Relaxed structures from a DFT study of Li on Mg's site next to a vacancy of O in MgO (Fm-3m)

They can include metastable forms and reference structures, such as a clean host or a free molecule. Learned potentials proposed many of the starting structures, and made any amorphous part.

A periodic cell (LiMg79O79, charge -1), relaxed in DD-r2SCAN (33.3% exact exchange):
159
Lattice="4.1658 8.3316 -8.3316 8.3316 8.3316 4.1658 8.3316 -8.3316 4.1658" pbc="T T T"
Mg 4.165 6.282 -6.281
Mg 6.216 8.332 -6.265
O 8.33 4.164 -6.247
O 6.248 6.239 -6.238
O 8.345 8.332 -6.231
O 8.324 2.088 -4.166
Mg 10.44 2.056 -4.166
O 12.49 2.142 -4.165
Mg 4.163 4.17 -4.169
O 6.247 4.164 -4.163
Mg 8.333 4.162 -4.166
O 10.406 4.173 -4.165
Mg 12.494 4.166 -4.165
O 4.163 6.244 -4.158
Mg 6.242 6.25 -4.167
O 8.329 6.248 -4.163
Mg 10.41 6.248 -4.166
O 12.496 6.252 -4.165
O 6.251 8.332 -4.158
Mg 8.326 8.332 -4.167
O 10.416 8.332 -4.161
Mg 12.496 8.332 -4.164
O 8.329 10.415 -4.163
Mg 10.41 10.416 -4.166
O 12.496 10.411 -4.165
O 10.406 12.49 -4.165
Mg 12.494 12.497 -4.165
O 12.49 14.521 -4.165
Mg 6.249 0 -2.083
O 8.324 0 -2.077
Mg 10.439 0 -2.11
O 2.082 2.093 -2.092
Mg 4.159 2.079 -2.077
O 6.249 2.084 -2.083
Mg 8.335 2.08 -2.086
O 10.41 2.085 -2.081
Mg 12.496 2.05 -2.115
O 14.58 2.093 -2.072
O 4.165 4.167 -2.083
Mg 6.247 4.165 -2.082
O 8.33 4.165 -2.082
Mg 10.417 4.16 -2.086
O 12.495 4.173 -2.077
Mg 14.575 4.164 -2.084
O 16.662 4.168 -2.082
O 6.247 6.248 -2.082
Mg 8.33 6.246 -2.082
O 10.413 6.249 -2.083
Mg 12.495 6.247 -2.081
O 14.578 6.25 -2.083
Mg 16.667 6.252 -2.078
O 8.331 8.332 -2.084
Mg 10.413 8.332 -2.081
O 12.498 8.332 -2.083
Mg 14.581 8.332 -2.082
Mg 8.33 10.417 -2.082
O 10.413 10.414 -2.083
Mg 12.495 10.416 -2.08
O 14.578 10.413 -2.083
Mg 16.666 10.412 -2.078
Mg 10.417 12.503 -2.086
O 12.495 12.49 -2.077
Mg 14.575 12.499 -2.084
O 12.49 0 -2.024
O 10.413 -4.163 -0.002
Mg 6.249 -2.085 0.001
O 8.33 -2.083 0
Mg 10.417 -2.079 -0.005
Mg 4.156 0 0.001
O 6.248 0 0.002
Mg 8.334 0 -0.005
O 10.405 0 0.008
Mg 12.493 0 0.001
Mg 2.05 2.067 0.001
O 4.18 2.099 0.001
Mg 6.249 2.085 0.001
O 8.33 2.083 0
Mg 10.417 2.08 -0.005
O 12.495 2.088 0.008
Mg 14.574 2.082 -0.001
Mg 4.163 4.165 0.002
O 6.249 4.169 0
Mg 8.331 4.171 0.005
O 10.413 4.164 -0.002
Mg 12.495 4.161 -0.003
O 14.579 4.167 0.003
Mg 16.665 4.169 -0.001
O 8.33 6.244 -0.007
Mg 10.409 6.249 0.002
O 12.497 6.248 0
Mg 14.579 6.248 0.002
O 16.656 6.244 0
Mg 6.252 6.252 0.005
Mg 18.771 6.275 0
Mg 8.329 8.332 0
O 10.419 8.332 -0.007
Mg 12.494 8.332 0.003
O 14.58 8.332 -0.003
Mg 16.664 8.332 0
O 18.691 8.332 0
Li 20.744 8.331 0
Mg 10.409 10.414 0.002
O 12.497 10.415 0
Mg 14.579 10.415 0.002
O 8.324 8.332 2.024
Mg 6.251 -4.17 2.087
O 8.33 -4.158 2.078
Mg 10.409 -4.167 2.084
Mg 4.159 -2.079 2.078
O 6.249 -2.083 2.085
Mg 8.33 -2.084 2.082
O 10.412 -2.081 2.084
Mg 12.496 -2.084 2.083
Mg 6.247 0 2.084
O 8.329 0 2.085
Mg 10.413 0 2.082
O 12.494 0 2.085
Mg 14.578 0 2.083
Mg 4.159 2.079 2.078
O 6.249 2.083 2.085
Mg 8.33 2.085 2.082
O 10.412 2.082 2.084
Mg 12.496 2.084 2.083
O 14.578 2.084 2.084
Mg 6.251 4.171 2.087
O 8.33 4.159 2.078
Mg 10.409 4.167 2.084
O 12.496 4.165 2.083
Mg 14.579 4.167 2.084
O 16.662 4.167 2.084
O 6.244 6.247 2.081
O 10.414 6.239 2.073
O 14.58 6.247 2.083
O 18.741 6.247 2.085
Mg 8.331 6.282 2.116
Mg 12.49 6.253 2.089
Mg 16.666 6.251 2.08
Mg 10.382 8.332 2.1
O 12.512 8.332 2.068
O 10.418 -4.158 4.166
Mg 10.415 -2.084 4.167
O 12.496 -2.082 4.166
O 10.412 0 4.165
Mg 12.501 0 4.17
O 14.572 0 4.158
Mg 10.415 2.084 4.167
O 12.496 2.083 4.166
Mg 14.584 2.079 4.171
O 16.662 2.088 4.159
O 10.418 4.158 4.166
Mg 12.495 4.166 4.168
O 14.581 4.163 4.166
Mg 16.663 4.161 4.17
O 12.511 6.232 4.167
Mg 10.382 6.265 4.166
O 12.49 0 6.243
O 14.576 2.085 6.247
Mg 14.606 0 6.276
Mg 16.663 2.05 6.282

A periodic cell (LiMg79O79, charge +1), relaxed in r2SCAN:
159
Lattice="4.2038 8.4076 -8.4076 8.4076 8.4076 4.2038 8.4076 -8.4076 4.2038" pbc="T T T"
O 6.305 6.351 -6.352
Mg 4.203 6.335 -6.337
Mg 8.398 6.306 -6.309
Mg 8.398 10.509 -6.309
Mg 6.272 8.408 -6.119
O 8.399 2.108 -4.201
Mg 10.527 2.081 -4.205
O 2.107 4.198 -4.199
Mg 4.202 4.207 -4.207
O 6.302 4.207 -4.206
Mg 8.411 4.198 -4.204
O 10.506 4.206 -4.209
Mg 12.592 4.227 -4.205
O 4.214 6.304 -4.202
Mg 6.3 6.29 -4.176
O 8.395 6.312 -4.214
Mg 10.503 6.304 -4.209
O 6.312 8.408 -4.153
Mg 8.412 8.408 -4.18
O 10.495 8.408 -4.218
O 8.395 10.503 -4.214
Mg 10.503 10.511 -4.209
O 10.506 12.609 -4.209
Mg 12.592 12.589 -4.205
O 8.409 0 -2.099
Mg 10.531 0 -2.126
O 12.653 0 -2.08
O 2.102 2.056 -2.054
Mg 4.194 2.1 -2.098
O 6.293 2.094 -2.09
Mg 8.419 2.1 -2.107
O 10.518 2.101 -2.106
Mg 12.611 2.073 -2.134
O 14.713 2.057 -2.148
O 4.196 4.195 -2.092
Mg 6.306 4.2 -2.097
O 8.406 4.202 -2.101
Mg 10.513 4.197 -2.109
O 12.619 4.207 -2.102
Mg 14.708 4.234 -2.087
O 6.307 6.299 -2.091
Mg 8.406 6.3 -2.1
O 10.507 6.302 -2.112
Mg 12.609 6.309 -2.107
O 14.709 6.314 -2.095
Mg 16.818 6.315 -2.094
O 8.408 8.408 -2.101
Mg 10.508 8.408 -2.118
O 12.609 8.408 -2.109
Mg 14.716 8.408 -2.101
O 16.81 8.408 -2.101
Mg 8.406 10.515 -2.1
O 10.507 10.513 -2.112
Mg 12.609 10.507 -2.107
O 14.709 10.502 -2.095
Mg 16.818 10.5 -2.094
Mg 10.513 12.619 -2.109
O 12.618 12.608 -2.102
Mg 14.708 12.581 -2.087
Mg 6.337 -2.117 0.001
O 8.416 -2.106 -0.002
Mg 10.519 -2.098 -0.009
Mg 4.391 0 0.001
O 6.349 0 0.001
Mg 8.434 0 -0.007
O 10.517 0 -0.005
Mg 12.594 0 0.021
O 4.145 2.05 0.001
Mg 6.337 2.117 0.001
O 8.416 2.106 -0.002
Mg 10.519 2.098 -0.009
O 12.622 2.104 0.001
Mg 14.707 2.118 0.028
Mg 2.068 2.292 0.001
Mg 4.214 4.233 0.004
O 6.298 4.194 0.004
Mg 8.412 4.209 0.004
O 10.514 4.21 0.005
Mg 12.61 4.2 -0.003
O 14.71 4.201 -0.002
Mg 16.818 4.21 0
Mg 6.312 6.309 0.011
O 8.417 6.304 0.003
Mg 10.505 6.291 -0.027
O 12.601 6.314 0.01
Mg 14.712 6.308 0.005
O 16.806 6.3 0.002
Mg 18.934 6.326 -0.001
Mg 8.391 8.408 -0.016
O 10.517 8.408 -0.049
Mg 12.62 8.408 -0.025
O 14.699 8.408 0.014
Mg 16.818 8.408 -0.001
O 18.865 8.408 0
Li 20.779 8.408 -0.001
Mg 10.505 10.525 -0.027
O 12.601 10.502 0.01
Mg 14.712 10.508 0.005
Mg 10.476 8.408 1.916
O 4.143 0 2.049
Mg 6.308 -4.209 2.106
O 8.414 -4.201 2.101
Mg 10.506 -4.175 2.088
O 6.295 -2.092 2.09
Mg 8.415 -2.099 2.099
O 10.514 -2.095 2.098
Mg 12.613 -2.098 2.108
Mg 6.334 0 2.114
O 8.413 0 2.1
Mg 10.513 0 2.103
O 12.613 0 2.11
Mg 14.71 0 2.121
O 6.295 2.092 2.09
Mg 8.415 2.099 2.099
O 10.514 2.095 2.098
Mg 12.613 2.098 2.108
O 14.714 2.109 2.112
Mg 6.308 4.209 2.106
O 8.415 4.201 2.101
Mg 10.506 4.175 2.088
O 12.604 4.213 2.112
Mg 14.713 4.208 2.106
O 16.814 4.206 2.103
O 6.311 6.306 2.107
Mg 8.406 6.335 2.135
Mg 12.602 6.307 2.106
O 14.701 6.314 2.114
Mg 16.826 6.307 2.097
O 18.926 6.306 2.098
O 10.509 6.351 2.15
O 8.449 8.408 2.082
Mg 14.743 8.408 2.09
O 12.552 8.408 2.157
O 8.448 -6.279 4.204
O 10.516 -4.151 4.205
O 8.401 -2.094 4.199
Mg 10.511 -2.081 4.205
O 12.618 -2.096 4.209
Mg 8.41 0 4.202
O 10.51 0 4.204
Mg 12.618 0 4.214
O 14.719 0 4.211
O 8.401 2.094 4.199
Mg 10.511 2.081 4.205
O 12.618 2.097 4.209
Mg 14.72 2.098 4.214
O 16.824 2.104 4.207
O 10.516 4.151 4.205
Mg 12.622 4.174 4.207
O 14.706 4.213 4.208
Mg 16.819 4.199 4.208
Mg 10.476 6.116 4.204
O 8.448 6.279 4.204
O 12.552 6.358 4.205
O 12.602 -4.211 6.299
Mg 14.731 0 6.329
O 14.718 2.102 6.311
Mg 16.813 2.073 6.338
O 12.602 4.211 6.299

A periodic cell (LiMg79O79, net moment 1 μB), relaxed in r2SCAN:
159
Lattice="4.2038 8.4076 -8.4076 8.4076 8.4076 4.2038 8.4076 -8.4076 4.2038" pbc="T T T"
Mg 4.202 6.337 -6.337
O 6.307 6.322 -6.322
Mg 8.402 6.306 -6.308
Mg 8.402 10.509 -6.308
Mg 6.274 8.408 -6.221
O 8.4 2.107 -4.203
Mg 10.532 2.078 -4.204
O 2.103 4.202 -4.202
Mg 4.202 4.208 -4.208
O 6.304 4.206 -4.204
Mg 8.411 4.199 -4.204
O 10.504 4.208 -4.205
Mg 12.601 4.213 -4.204
O 4.207 6.302 -4.2
Mg 6.3 6.299 -4.193
O 8.402 6.308 -4.207
Mg 10.505 6.304 -4.205
O 6.311 8.408 -4.183
Mg 8.408 8.408 -4.194
O 10.503 8.408 -4.208
O 8.402 10.507 -4.207
Mg 10.505 10.512 -4.205
O 10.504 12.607 -4.205
Mg 12.601 12.603 -4.204
O 8.403 0 -2.097
Mg 10.533 0 -2.127
O 12.629 0 -2.061
O 2.103 2.086 -2.084
Mg 4.198 2.101 -2.099
O 6.3 2.099 -2.097
Mg 8.414 2.099 -2.106
O 10.511 2.102 -2.102
Mg 12.61 2.071 -2.133
O 14.714 2.086 -2.118
O 4.2 4.2 -2.098
Mg 6.305 4.202 -2.1
O 8.406 4.203 -2.101
Mg 10.512 4.198 -2.106
O 12.614 4.208 -2.099
Mg 14.708 4.216 -2.095
O 6.306 6.303 -2.098
Mg 8.406 6.302 -2.1
O 10.508 6.305 -2.106
Mg 12.609 6.306 -2.102
O 14.71 6.309 -2.099
Mg 16.819 6.312 -2.096
O 8.408 8.408 -2.102
Mg 10.508 8.408 -2.107
O 12.61 8.408 -2.105
Mg 14.715 8.408 -2.101
Mg 8.406 10.513 -2.101
O 10.508 10.51 -2.106
Mg 12.609 10.51 -2.102
O 14.711 10.506 -2.099
Mg 16.819 10.504 -2.096
Mg 10.512 12.618 -2.106
O 12.614 12.607 -2.099
Mg 14.708 12.6 -2.095
Mg 6.317 -2.11 0.001
O 8.409 -2.103 -0.001
Mg 10.514 -2.098 -0.006
Mg 4.287 0 0.001
O 6.317 0 0.001
Mg 8.419 0 -0.005
O 10.508 0 0.002
Mg 12.601 0 0.008
O 4.184 2.087 0.001
Mg 6.317 2.11 0.001
O 8.409 2.103 -0.001
Mg 10.514 2.098 -0.006
O 12.615 2.106 0.004
Mg 14.708 2.109 0.011
Mg 2.071 2.188 0.001
Mg 4.208 4.216 0.002
O 6.302 4.201 0.002
Mg 8.409 4.208 0.004
O 10.511 4.206 0.002
Mg 12.609 4.199 -0.004
O 14.711 4.202 0
Mg 16.818 4.209 0
Mg 6.31 6.309 0.008
O 8.411 6.302 -0.002
Mg 10.504 6.299 -0.01
O 12.607 6.309 0.004
Mg 14.713 6.306 0.002
O 16.808 6.301 0.001
Mg 18.939 6.33 0
Mg 8.398 8.408 -0.006
O 10.516 8.408 -0.02
Mg 12.614 8.408 -0.008
O 14.706 8.408 0.005
Mg 16.818 8.408 0
O 18.867 8.408 0
Li 20.852 8.408 0
Mg 10.504 10.517 -0.01
O 12.607 10.507 0.004
Mg 14.713 10.51 0.002
Mg 10.479 8.408 2.018
Mg 6.308 -4.209 2.106
O 8.41 -4.199 2.099
Mg 10.505 -4.192 2.096
O 6.301 -2.098 2.098
Mg 8.41 -2.101 2.1
O 10.51 -2.099 2.101
Mg 12.612 -2.101 2.105
O 4.184 0 2.087
Mg 6.316 0 2.108
O 8.407 0 2.102
Mg 10.51 0 2.102
O 12.611 0 2.106
Mg 14.711 0 2.11
O 6.301 2.098 2.098
Mg 8.41 2.102 2.1
O 10.51 2.099 2.101
Mg 12.612 2.101 2.105
O 14.713 2.105 2.106
Mg 6.308 4.209 2.106
O 8.41 4.199 2.099
Mg 10.505 4.193 2.096
O 12.608 4.208 2.106
Mg 14.713 4.205 2.104
O 16.814 4.205 2.103
O 6.306 6.305 2.104
Mg 8.405 6.337 2.134
O 10.511 6.322 2.12
Mg 12.605 6.307 2.105
O 14.707 6.309 2.107
Mg 16.821 6.308 2.098
O 18.919 6.306 2.101
O 8.425 8.408 2.062
O 12.591 8.408 2.119
Mg 14.725 8.408 2.096
O 8.424 -6.263 4.204
O 10.515 -4.182 4.204
O 8.404 -2.097 4.202
Mg 10.511 -2.094 4.205
O 12.613 -2.1 4.206
Mg 8.408 0 4.204
O 10.508 0 4.204
Mg 12.617 0 4.21
O 14.712 0 4.204
O 8.404 2.098 4.202
Mg 10.511 2.094 4.205
O 12.613 2.1 4.206
Mg 14.718 2.098 4.211
O 16.819 2.106 4.202
O 10.515 4.182 4.204
Mg 12.615 4.192 4.206
O 14.709 4.207 4.206
Mg 16.816 4.2 4.208
Mg 10.479 6.22 4.204
O 8.424 6.263 4.204
O 12.592 6.321 4.205
O 12.607 -4.206 6.303
O 12.605 0 6.303
Mg 14.736 0 6.331
O 14.714 2.103 6.307
Mg 16.813 2.071 6.338
O 12.607 4.207 6.303

A periodic cell (LiMg79O79, charge -1), relaxed in r2SCAN:
159
Lattice="4.2038 8.4076 -8.4076 8.4076 8.4076 4.2038 8.4076 -8.4076 4.2038" pbc="T T T"
O 8.406 4.202 -6.304
Mg 4.203 6.339 -6.339
O 6.305 6.295 -6.295
Mg 6.273 8.408 -6.322
O 8.422 8.408 -6.288
O 8.4 2.107 -4.204
Mg 10.535 2.075 -4.204
O 12.604 2.161 -4.203
Mg 4.201 4.208 -4.207
O 6.304 4.203 -4.201
Mg 8.409 4.2 -4.204
O 10.501 4.211 -4.203
Mg 12.608 4.204 -4.203
O 4.201 6.301 -4.196
Mg 6.299 6.307 -4.205
O 8.405 6.305 -4.201
Mg 10.505 6.305 -4.204
O 12.61 6.309 -4.203
O 6.308 8.408 -4.195
Mg 8.402 8.408 -4.204
O 10.511 8.408 -4.199
Mg 12.61 8.408 -4.203
O 8.405 10.51 -4.201
Mg 10.505 10.511 -4.204
O 12.61 10.506 -4.203
O 10.501 12.604 -4.203
Mg 12.608 12.612 -4.203
O 12.604 14.655 -4.203
Mg 6.306 0 -2.102
O 8.4 0 -2.096
Mg 10.535 0 -2.129
O 2.101 2.112 -2.112
Mg 4.196 2.097 -2.096
O 6.306 2.103 -2.102
Mg 8.411 2.099 -2.105
O 10.505 2.103 -2.1
Mg 12.61 2.069 -2.135
O 14.712 2.112 -2.091
O 4.203 4.205 -2.102
Mg 6.304 4.203 -2.101
O 8.406 4.203 -2.101
Mg 10.512 4.198 -2.105
O 12.609 4.211 -2.096
Mg 14.708 4.203 -2.103
O 16.814 4.206 -2.101
O 6.304 6.305 -2.101
Mg 8.406 6.303 -2.101
O 10.508 6.306 -2.102
Mg 12.609 6.304 -2.099
O 14.711 6.307 -2.102
Mg 16.819 6.309 -2.097
O 8.407 8.408 -2.103
Mg 10.508 8.408 -2.1
O 12.612 8.408 -2.102
Mg 14.714 8.408 -2.101
Mg 8.406 10.512 -2.101
O 10.508 10.509 -2.102
Mg 12.609 10.511 -2.099
O 14.711 10.508 -2.102
Mg 16.819 10.507 -2.097
Mg 10.512 12.617 -2.105
O 12.609 12.604 -2.096
Mg 14.708 12.613 -2.103
O 12.604 0 -2.043
O 10.508 -4.201 -0.002
Mg 6.306 -2.104 0.001
O 8.406 -2.102 0
Mg 10.512 -2.098 -0.005
Mg 4.193 0 0.001
O 6.305 0 0.002
Mg 8.41 0 -0.005
O 10.5 0 0.008
Mg 12.607 0 0
Mg 2.069 2.086 0.001
O 4.218 2.118 0.001
Mg 6.306 2.104 0.001
O 8.406 2.102 0
Mg 10.512 2.099 -0.005
O 12.609 2.107 0.008
Mg 14.707 2.101 -0.001
Mg 4.201 4.203 0.002
O 6.306 4.207 0
Mg 8.407 4.209 0.005
O 10.508 4.202 -0.002
Mg 12.609 4.199 -0.003
O 14.712 4.205 0.003
Mg 16.817 4.207 -0.001
Mg 6.31 6.309 0.006
O 8.406 6.301 -0.007
Mg 10.504 6.306 0.002
O 12.611 6.305 0
Mg 14.712 6.305 0.002
O 16.808 6.301 0
Mg 18.942 6.333 0
Mg 8.405 8.408 0
O 10.514 8.408 -0.007
Mg 12.608 8.408 0.003
O 14.713 8.408 -0.003
Mg 16.817 8.408 0
O 18.862 8.408 0
Li 20.932 8.407 0
Mg 10.504 10.509 0.002
O 12.611 10.51 0
Mg 14.712 10.511 0.002
O 8.401 8.408 2.043
Mg 6.308 -4.208 2.106
O 8.406 -4.196 2.097
Mg 10.504 -4.205 2.103
Mg 4.196 -2.098 2.097
O 6.306 -2.102 2.104
Mg 8.406 -2.103 2.101
O 10.507 -2.1 2.103
Mg 12.61 -2.103 2.102
Mg 6.304 0 2.103
O 8.405 0 2.104
Mg 10.508 0 2.101
O 12.608 0 2.104
Mg 14.711 0 2.102
Mg 4.196 2.098 2.097
O 6.306 2.102 2.104
Mg 8.406 2.104 2.101
O 10.507 2.1 2.103
Mg 12.61 2.103 2.102
O 14.712 2.103 2.103
Mg 6.308 4.209 2.106
O 8.406 4.196 2.097
Mg 10.504 4.205 2.103
O 12.61 4.203 2.102
Mg 14.712 4.205 2.103
O 16.814 4.205 2.103
O 6.301 6.304 2.1
Mg 8.407 6.339 2.136
O 10.509 6.295 2.092
Mg 12.604 6.31 2.108
O 14.713 6.304 2.102
Mg 16.818 6.309 2.098
O 18.912 6.304 2.104
Mg 10.477 8.408 2.119
O 12.626 8.408 2.087
O 10.513 -4.196 4.204
Mg 10.51 -2.103 4.205
O 12.61 -2.101 4.204
O 10.507 0 4.203
Mg 12.616 0 4.208
O 14.705 0 4.196
Mg 10.51 2.103 4.205
O 12.61 2.101 4.204
Mg 14.717 2.098 4.209
O 16.814 2.107 4.197
O 10.513 4.196 4.204
Mg 12.609 4.204 4.206
O 14.714 4.201 4.204
Mg 16.815 4.199 4.208
Mg 10.477 6.322 4.204
O 12.625 6.289 4.205
O 12.604 0 6.299
Mg 14.739 0 6.333
O 14.709 2.104 6.304
Mg 16.815 2.069 6.339
